Relaxed structures: Im-3m Li(110) on I4/mcm Ni2B(101)

13 cells of Li(110) on 7 of Ni2B(101), with [1-10] along [010]; the film is strained by +0.2% and +0.2% in the plane and −0.2% along its normal. The learned potential PET-MAD placed the film on the substrate, for up to three pairs of terminations. DFT then relaxed up to 6 Å on each side of the interface, with the rest of the substrate held and the rest of the film rigid, and the same atoms of each slab alone.

The interface (B49Li65Ni98), relaxed in r2SCAN+rVV10:
212
Lattice="-2.9812 3.9169 0 -19.5028 -11.7508 0 0 0 34.56" pbc="T T F"
Ni -21.577 -8.2 6.705
Ni -17.513 -8.2 6.705
Ni -16.43 -4.283 6.705
Ni -12.367 -4.283 6.705
Ni -8.303 -4.283 6.705
Ni -7.22 -0.366 6.705
Ni -3.156 -0.366 6.705
B -17.602 -10.292 6.948
B -16.519 -6.376 6.948
B -12.455 -6.376 6.948
B -11.373 -2.459 6.948
B -7.309 -2.459 6.948
B -6.226 1.458 6.948
B -2.163 1.458 6.948
Ni -19.592 -9.845 7.102
Ni -18.509 -5.928 7.102
Ni -14.446 -5.928 7.102
Ni -10.382 -5.928 7.102
Ni -9.299 -2.011 7.102
Ni -5.236 -2.011 7.102
Ni -4.153 1.906 7.102
Ni -19.628 -7.734 8.175
Ni -15.565 -7.734 8.175
Ni -14.482 -3.817 8.175
Ni -10.418 -3.817 8.175
Ni -6.354 -3.817 8.175
Ni -5.272 0.1 8.175
Ni -1.208 0.1 8.175
B -18.69 -11.12 8.439
B -17.608 -7.203 8.439
B -13.544 -7.203 8.439
B -12.461 -3.286 8.439
B -8.398 -3.286 8.439
B -7.315 0.631 8.439
B -3.251 0.631 8.439
Ni -17.65 -9.317 8.767
Ni -16.567 -5.4 8.767
Ni -12.504 -5.4 8.767
Ni -11.421 -1.483 8.767
Ni -7.357 -1.483 8.767
Ni -3.293 -1.483 8.767
Ni -2.211 2.434 8.767
Ni -19.713 -9.865 9.817
Ni -18.631 -5.948 9.817
Ni -14.567 -5.948 9.817
Ni -10.503 -5.948 9.817
Ni -9.421 -2.031 9.817
Ni -5.357 -2.031 9.817
Ni -4.274 1.886 9.817
B -18.69 -8.037 10.057
B -14.627 -8.037 10.057
B -13.544 -4.12 10.057
B -9.48 -4.12 10.057
B -8.398 -0.203 10.057
B -4.334 -0.203 10.057
B -3.251 3.714 10.057
Ni -20.718 -7.54 10.319
Ni -16.654 -7.54 10.319
Ni -12.59 -7.54 10.319
Ni -11.508 -3.623 10.319
Ni -7.444 -3.623 10.319
Ni -6.361 0.294 10.319
Ni -2.297 0.294 10.319
Ni -17.746 -9.372 11.4
Ni -16.663 -5.455 11.4
Ni -12.599 -5.455 11.4
Ni -11.517 -1.538 11.4
Ni -7.453 -1.538 11.4
Ni -3.389 -1.538 11.4
Ni -2.307 2.379 11.4
B -19.778 -8.867 11.661
B -15.714 -8.867 11.661
B -14.631 -4.95 11.661
B -10.568 -4.95 11.661
B -9.485 -1.033 11.661
B -5.421 -1.033 11.661
B -4.339 2.884 11.661
Ni -19.832 -10.96 11.921
Ni -18.75 -7.043 11.921
Ni -14.686 -7.043 11.921
Ni -13.603 -3.126 11.921
Ni -9.539 -3.126 11.921
Ni -5.476 -3.126 11.921
Ni -4.393 0.791 11.921
Ni -20.807 -7.609 13.006
Ni -16.742 -7.605 13.005
Ni -12.678 -7.603 13.004
Ni -11.596 -3.684 13.012
Ni -7.536 -3.689 13.008
Ni -6.45 0.228 13.007
Ni -2.386 0.228 13.007
B -15.714 -5.772 13.249
B -20.861 -9.693 13.253
B -16.797 -9.692 13.253
B -11.65 -5.771 13.258
B -10.572 -1.853 13.256
B -6.507 -1.858 13.253
B -5.423 2.06 13.256
Ni -18.825 -9.204 13.516
Ni -17.741 -5.28 13.516
Ni -13.676 -5.278 13.517
Ni -9.616 -5.276 13.523
Ni -8.537 -1.363 13.518
Ni -4.468 -1.365 13.517
Ni -3.385 2.554 13.517
Ni -18.834 -7.119 14.549
Ni -19.927 -11.036 14.56
Ni -14.78 -7.113 14.552
Ni -13.69 -3.197 14.557
Ni -9.645 -3.189 14.568
Ni -5.57 -3.199 14.552
Ni -4.481 0.719 14.555
B -17.898 -10.532 14.887
B -16.819 -6.605 14.891
B -12.756 -6.601 14.885
B -11.683 -2.685 14.922
B -7.631 -2.676 14.88
B -6.525 1.222 14.891
B -2.471 1.235 14.889
Ni -20.891 -8.722 15.136
Ni -16.844 -8.719 15.132
Ni -15.746 -4.801 15.128
Ni -11.691 -4.792 15.141
Ni -10.624 -0.88 15.144
Ni -6.542 -0.884 15.134
Ni -2.487 -0.881 15.139
B -18.951 -11.332 16.336
Ni -18.869 -9.307 16.264
B -17.892 -7.405 16.346
B -13.82 -7.406 16.322
Ni -13.721 -5.365 16.276
Ni -9.671 -5.372 16.307
Ni -17.783 -5.349 16.251
B -8.69 -3.469 16.344
Ni -4.519 -1.473 16.258
Ni -8.575 -1.403 16.294
B -7.58 0.423 16.338
Ni -3.424 2.501 16.274
B -12.752 -3.479 16.367
B -3.54 0.434 16.353
Ni -19.879 -6.928 16.646
Ni -11.777 -6.94 16.649
Ni -6.665 -3.023 16.634
Ni -15.858 -6.982 16.661
Ni -10.69 -3.044 16.69
Ni -5.525 0.901 16.655
Ni -1.517 0.866 16.659
Li -15.684 -4.859 17.828
Li -20.666 -8.754 17.917
Li -11.76 -4.876 17.87
Li -10.752 -0.974 17.9
Li -17.088 -8.818 18.006
Li -2.796 -1.006 18.021
Li -6.294 -0.94 17.952
Li -17.81 -6.345 18.447
Li -19.367 -10.916 18.515
Li -14.017 -6.726 18.477
Li -8.644 -2.528 18.465
Li -8.116 0.671 18.526
Li -3.442 1.512 18.459
Li -13.017 -2.775 18.708
Li -15.77 -7.762 20.648
Li -10.367 -3.569 20.568
Li -1.803 -0.129 20.733
Li -4.924 0.691 20.664
Li -12.71 -5.686 20.814
Li -15.753 -4.807 20.779
Li -7.252 -4.361 20.772
Li -18.526 -9.751 20.889
Li -21.434 -8.947 20.866
Li -18.854 -6.898 20.86
Li -4.573 -2.156 20.948
Li -7.431 -1.394 20.882
Li -19.924 -10.882 23.228
Li -17.152 -8.773 23.228
Li -20.029 -7.869 23.228
Li -14.381 -6.663 23.228
Li -17.258 -5.76 23.228
Li -11.61 -4.554 23.228
Li -14.486 -3.65 23.228
Li -5.963 -3.349 23.228
Li -8.839 -2.445 23.228
Li -11.715 -1.541 23.228
Li -3.192 -1.24 23.228
Li -6.068 -0.336 23.228
Li -3.297 1.773 23.228
Li -18.531 -9.833 25.641
Li -21.407 -8.929 25.641
Li -15.76 -7.723 25.641
Li -18.636 -6.82 25.641
Li -12.989 -5.614 25.641
Li -15.865 -4.71 25.641
Li -7.342 -4.409 25.641
Li -10.218 -3.505 25.641
Li -13.094 -2.601 25.641
Li -4.571 -2.3 25.641
Li -7.447 -1.396 25.641
Li -1.8 -0.191 25.641
Li -4.676 0.713 25.641
Li -19.924 -10.881 28
Li -17.153 -8.772 28
Li -20.029 -7.868 28
Li -14.381 -6.663 28
Li -17.258 -5.759 28
Li -11.61 -4.553 28
Li -14.486 -3.65 28
Li -5.963 -3.348 28
Li -8.839 -2.444 28
Li -11.715 -1.54 28
Li -3.192 -1.239 28
Li -6.068 -0.335 28
Li -3.297 1.774 28

The strained slab of Im-3m Li(110) alone (Li65), relaxed in r2SCAN+rVV10:
65
Lattice="-2.9812 3.9169 0 -19.5028 -11.7508 0 0 0 23.04" pbc="T T F"
Li -19.931 -10.868 6.751
Li -17.16 -8.759 6.751
Li -20.036 -7.855 6.751
Li -14.389 -6.649 6.751
Li -17.265 -5.746 6.751
Li -11.617 -4.54 6.751
Li -14.494 -3.636 6.751
Li -5.97 -3.335 6.751
Li -8.846 -2.431 6.751
Li -11.723 -1.527 6.751
Li -3.199 -1.226 6.751
Li -6.075 -0.322 6.751
Li -3.304 1.787 6.751
Li -18.54 -9.818 9.109
Li -21.416 -8.914 9.109
Li -15.769 -7.709 9.109
Li -18.645 -6.805 9.109
Li -12.998 -5.599 9.109
Li -15.874 -4.696 9.109
Li -7.35 -4.394 9.109
Li -10.226 -3.49 9.109
Li -13.103 -2.586 9.109
Li -4.579 -2.285 9.109
Li -7.455 -1.381 9.109
Li -1.808 -0.176 9.109
Li -4.684 0.728 9.109
Li -19.93 -10.87 11.517
Li -17.159 -8.761 11.517
Li -20.035 -7.857 11.517
Li -14.388 -6.652 11.517
Li -17.264 -5.748 11.517
Li -11.617 -4.543 11.517
Li -14.493 -3.639 11.517
Li -5.969 -3.337 11.517
Li -8.845 -2.434 11.517
Li -11.722 -1.53 11.517
Li -3.198 -1.228 11.517
Li -6.074 -0.324 11.517
Li -3.303 1.785 11.517
Li -18.538 -9.821 13.93
Li -21.414 -8.917 13.93
Li -15.767 -7.712 13.93
Li -18.643 -6.808 13.93
Li -12.995 -5.603 13.93
Li -15.872 -4.699 13.93
Li -7.348 -4.397 13.93
Li -10.224 -3.494 13.93
Li -13.101 -2.59 13.93
Li -4.577 -2.288 13.93
Li -7.453 -1.385 13.93
Li -1.806 -0.179 13.93
Li -4.682 0.725 13.93
Li -19.93 -10.869 16.289
Li -17.159 -8.76 16.289
Li -20.035 -7.856 16.289
Li -14.388 -6.651 16.289
Li -17.264 -5.747 16.289
Li -11.617 -4.542 16.289
Li -14.493 -3.638 16.289
Li -5.969 -3.337 16.289
Li -8.846 -2.433 16.289
Li -11.722 -1.529 16.289
Li -3.198 -1.227 16.289
Li -6.074 -0.324 16.289
Li -3.303 1.786 16.289
